Relaxed structures from a DFT study of a regular In-O bond near the interface of amorphous HfO2 on amorphous InGaZn4O7

They can include metastable forms and reference structures, such as a clean host or a free molecule. Learned potentials proposed many of the starting structures, and made any amorphous part.

A reaction's end (Ga11H2Hf40In11O157Zn44), relaxed in HSE06:
265
Lattice="11 0 0 0 11 0 0 0 26.5684" pbc="T T T"
O 4.437 8.65 -0.001
O 2.991 6.489 0.569
O 10.982 7.103 0.582
In 1.474 2.588 0.842
O 9.699 9.454 0.807
O 6.776 9.071 0.988
Zn 7.331 7.184 1.134
Zn 0.034 10.875 1.059
O 1.864 10.046 1.177
O 6.161 5.62 1.313
Zn 2.839 8.409 1.27
O 5.217 0.089 1.445
O 1.355 4.547 1.433
Zn 5.789 1.963 1.516
In 7.997 10.556 1.83
O 10.842 1.742 1.95
Zn 4.369 5.975 1.939
Zn 3.307 0.118 2.027
O 7.673 1.62 2.128
Zn 10.157 7.951 2.216
O 2.596 1.883 2.462
Zn 5.478 9.229 2.522
Ga 9.223 2.417 2.701
O 5.279 3.408 2.658
O 8.846 4.194 2.661
Zn 6.882 4.443 2.714
O 4.179 7.859 2.728
O 8.399 7.276 2.811
H 9.503 10.953 2.829
Zn 1.44 5.185 3.211
O 3.4 5.503 3.633
Zn 0.888 1.876 3.701
O 0.085 6.436 3.725
O 6.935 9.953 3.677
In 3.642 3.24 3.792
O 3.926 10.536 3.885
O 10.275 9.022 4.002
In 9.007 5.711 4.146
O 9.886 1.961 4.446
O 1.662 3.546 4.434
Ga 3.678 7.183 4.442
Zn 5.664 0.236 4.452
Zn 8.186 8.651 4.45
Zn 9.94 10.937 4.506
O 7.052 4.88 4.647
O 2.181 8.337 4.626
Ga 0.413 7.854 4.857
O 1.254 0.34 5.052
O 4.931 2.07 5.057
Ga 2.689 10.068 5.125
Zn 6.288 3.374 5.495
O 5.028 7.443 5.633
O 8.209 7.186 5.709
Zn 0.93 4.636 5.944
O 9.949 4.948 5.896
Zn 9.483 3.047 6.07
Zn 6.46 6.156 6.081
O 8.883 10.478 6.075
O 5.973 10.874 6.408
O 2.183 5.976 6.485
Ga 1.127 1.315 6.636
O 0.021 7.889 6.639
O 7.696 2.429 6.743
Zn 4.604 1.294 6.808
Zn 5.31 9.001 6.768
O 3.343 9.674 6.826
Ga 7.649 0.522 6.94
O 0.359 2.935 6.936
O 5.319 4.536 6.907
In 9.402 6.54 7.348
Zn 10.115 9.559 7.303
O 2.785 1.202 7.442
Zn 3.637 5.241 7.514
O 0.162 0.197 7.739
Zn 1.804 7.456 7.73
O 7.607 5.502 8.033
In 6.557 3.649 8.428
O 6.302 8.327 8.356
Ga 2.639 10.444 8.45
O 5.219 2.023 8.52
O 7.693 0.248 8.745
Zn 0.615 3.868 8.716
O 10.679 5.58 8.746
O 9.353 8.402 8.742
O 3.488 6.851 8.91
O 1.51 9.016 8.878
O 2.574 4.112 8.965
Zn 3.285 2.323 9.232
Ga 0.251 0.893 9.45
Zn 4.601 8.34 9.472
Zn 5.735 0.524 9.608
In 6.711 6.442 9.635
O 4.185 10.241 9.585
O 10.681 2.557 9.82
In 7.672 9.33 9.8
O 2.04 0.724 9.855
O 5.353 4.866 10.064
In 10.906 8.922 10.253
Zn 8.267 1.327 10.434
O 7.367 3.091 10.406
O 10.121 10.855 10.403
In 3.316 5.47 10.486
Ga 10.267 5.905 10.48
O 8.42 6.097 10.889
O 6.049 7.979 10.863
O 4.069 2.06 11.058
O 0.493 7.13 11.076
O 6.897 10.972 11.088
Zn 5.576 3.307 11.371
O 8.915 8.858 11.484
In 3.341 10.959 11.534
Zn 8.424 4.236 11.623
O 10.425 4.53 11.713
Zn 10.77 2.598 11.777
O 1.615 9.798 11.957
O 2.301 4.583 12.106
O 3.711 6.892 12.097
Zn 2.046 7.941 12.151
O 9.088 1.57 12.305
Zn 9.432 10.588 12.258
Zn 2.757 2.649 12.415
Zn 8.306 7.373 12.536
Ga 5.164 7.939 12.581
O 4.728 9.729 12.59
Zn 6.391 10.77 12.947
O 1.03 1.812 12.983
Zn 0.576 5.423 13.068
O 5.154 3.992 13.176
O 6.553 7.03 13.423
O 3.745 0.925 13.477
O 8.186 4.077 13.552
Zn 3.493 5.092 13.637
Zn 1.062 10.84 13.692
O 6.553 1.601 13.796
O 1.405 7.102 13.772
Ga 8.281 2.247 13.87
O 9.562 6.643 13.859
O 10.218 9.952 13.903
Zn 6.495 5.082 13.959
Zn 10.755 8.093 14.335
O 7.194 9.598 14.309
O 2.968 3.184 14.409
O 10.945 4.239 14.625
Zn 4.092 10.257 14.612
Hf 4.822 2.227 14.687
O 4.54 8.203 14.73
O 2.202 9.72 14.898
Hf 1.147 2.666 14.984
O 9.32 1.516 15.198
Hf 9.279 5.227 15.299
Hf 2.601 7.702 15.4
Hf 8.779 10.298 15.417
O 3.124 5.747 15.454
Hf 6.544 7.845 15.525
O 0.979 0.842 15.624
O 7.273 5.881 15.594
O 4.798 0.693 16.041
O 5.119 3.767 16.055
O 0.673 7.929 16.148
O 8.502 8.321 16.114
O 8.194 3.746 16.224
O 7.579 0.443 16.595
O 10.277 9.961 16.684
O 1.86 3.281 16.802
Hf 1.334 10.239 16.863
O 5.427 6.576 17.017
O 5.905 9.105 17.022
Hf 3.401 4.615 17.129
O 9.807 5.986 17.067
Hf 8.764 2.074 17.229
O 2.938 8.751 17.167
Hf 6.62 4.72 17.361
Hf 10.158 7.967 17.487
Hf 5.871 0.068 17.679
O 10.284 3.482 18.038
O 1.971 0.647 18.097
Hf 4.507 7.939 18.168
O 10.175 1.01 18.31
O 7.282 2.874 18.343
O 2.998 6.222 18.322
Hf 0.943 2.262 18.493
O 4.918 4.28 18.499
O 7.727 5.848 18.747
O 0.454 9.278 18.657
O 8.802 8.652 18.912
O 4.739 9.893 18.986
O 7.496 0.287 19.06
Hf 9.627 5.095 19.147
O 5.128 1.497 19.232
O 2.353 3.792 19.174
O 0.22 6.676 19.182
Hf 9.355 10.606 19.587
O 5.637 7.402 19.816
Hf 1.845 5.67 20.037
Hf 4.211 3.237 20.077
Hf 7.691 7.595 20.21
Hf 7.247 2.017 20.333
O 8.701 3.632 20.377
Hf 1.154 8.875 20.432
O 0.692 1.985 20.501
Hf 4.428 0.001 20.591
O 2.747 7.556 20.631
O 10.993 4.641 20.721
O 2.469 10.354 20.701
O 9.016 1.146 20.855
O 9.028 6.369 20.919
O 10.901 10.378 21.045
O 5.919 3.453 21.1
O 3.402 1.696 21.221
O 3.523 4.93 21.202
O 8.391 9.493 21.264
O 6.211 0.543 21.5
Hf 10.096 2.758 21.529
Hf 4.71 7.393 21.655
Hf 1.64 0.803 21.929
O 4.841 9.431 21.852
O 0.004 7.98 22.032
O 6.786 7.887 22.103
O 1.41 5.917 22.31
Hf 10.238 5.896 22.455
O 7.817 2.568 22.645
Hf 6.78 9.929 22.58
O 5.665 5.893 22.653
O 1.652 3.115 22.873
Hf 10.017 9.884 22.89
O 10.84 1.156 22.965
Hf 6.477 4.121 22.97
Hf 2.861 4.562 23.103
O 1.494 9.754 23.077
O 10.279 3.959 23.181
O 8.264 5.518 23.438
O 3.599 7.466 23.358
Hf 1.562 7.7 23.46
O 8.342 10.912 23.496
O 4.579 3.476 23.625
O 8.892 8.304 23.784
O 2.417 0.958 23.86
Hf 7.172 7.125 24.115
O 6.202 9 24.437
O 5.8 0.797 24.521
Hf 7.771 1.594 24.457
Hf 0.475 2.477 24.525
O 10.982 6.731 24.467
O 2.472 5.715 24.753
O 10.744 9.751 24.835
O 7.141 3.606 24.943
Zn 9.115 4.204 24.895
Hf 4.067 1.929 24.95
O 9.505 2.165 25.122
Hf 1.839 10.442 25.132
O 5.649 6.177 25.233
O 2.103 8.391 25.306
Hf 3.932 7.157 25.399
O 2.342 3.003 25.541
O 10.958 4.167 25.717
Hf 9.897 8.109 25.685
O 3.695 0.063 25.813
O 8.198 7.067 25.934
H 8.396 10.586 25.954
O 0.788 0.959 26.052
Hf 5.612 10.202 26.074
O 7.662 0.163 26.195
Zn 5.931 4.477 26.271
Hf 1.116 5.673 26.353
O 5.001 2.775 26.481
